Relaxed crystal structures

TiNbH4 (P4/mmm), relaxed in r2SCAN:
{"group": "P4/mmm", "cell": {"a": 3.182, "c": 4.436}, "sites": [["Ti", "1a", 0, 0, 0], ["Nb", "1d", 0.5, 0.5, 0.5], ["H", "4i", 0, 0.5, 0.243]]}

MgNbB4 (Immm), relaxed in r2SCAN:
{"group": "Immm", "cell": {"a": 3.059, "b": 5.316, "c": 6.833}, "sites": [["Mg", "2a", 0, 0, 0], ["Nb", "2c", 0.5, 0.5, 0], ["B", "8l", 0, 0.3349, 0.2506]]}

ScNbB4 (Pmmm), relaxed in r2SCAN:
{"group": "Pmmm", "cell": {"a": 3.1, "b": 5.382, "c": 3.402}, "sites": [["Sc", "1a", 0, 0, 0], ["Nb", "1f", 0.5, 0.5, 0], ["B", "2n", 0, 0.3341, 0.5], ["B", "2p", 0.5, 0.1677, 0.5]]}

ScNbB4 (Cmcm), relaxed in r2SCAN:
{"group": "Cmcm", "cell": {"a": 6.829, "b": 6.197, "c": 5.363}, "sites": [["Sc", "4c", 0, 0.1257, 0.25], ["Nb", "4c", 0, 0.6242, 0.25], ["B", "16h", 0.2489, 0.1243, 0.5828]]}

ScNbB4 (P6/mmm), relaxed in r2SCAN:
{"group": "P6/mmm", "cell": {"a": 5.364, "c": 6.835}, "sites": [["Nb", "1a", 0, 0, 0], ["Sc", "2c", "1/3", "2/3", 0], ["Sc", "1b", 0, 0, 0.5], ["Nb", "2d", "1/3", "2/3", 0.5], ["B", "12n", 0.334, 0, 0.2517]]}
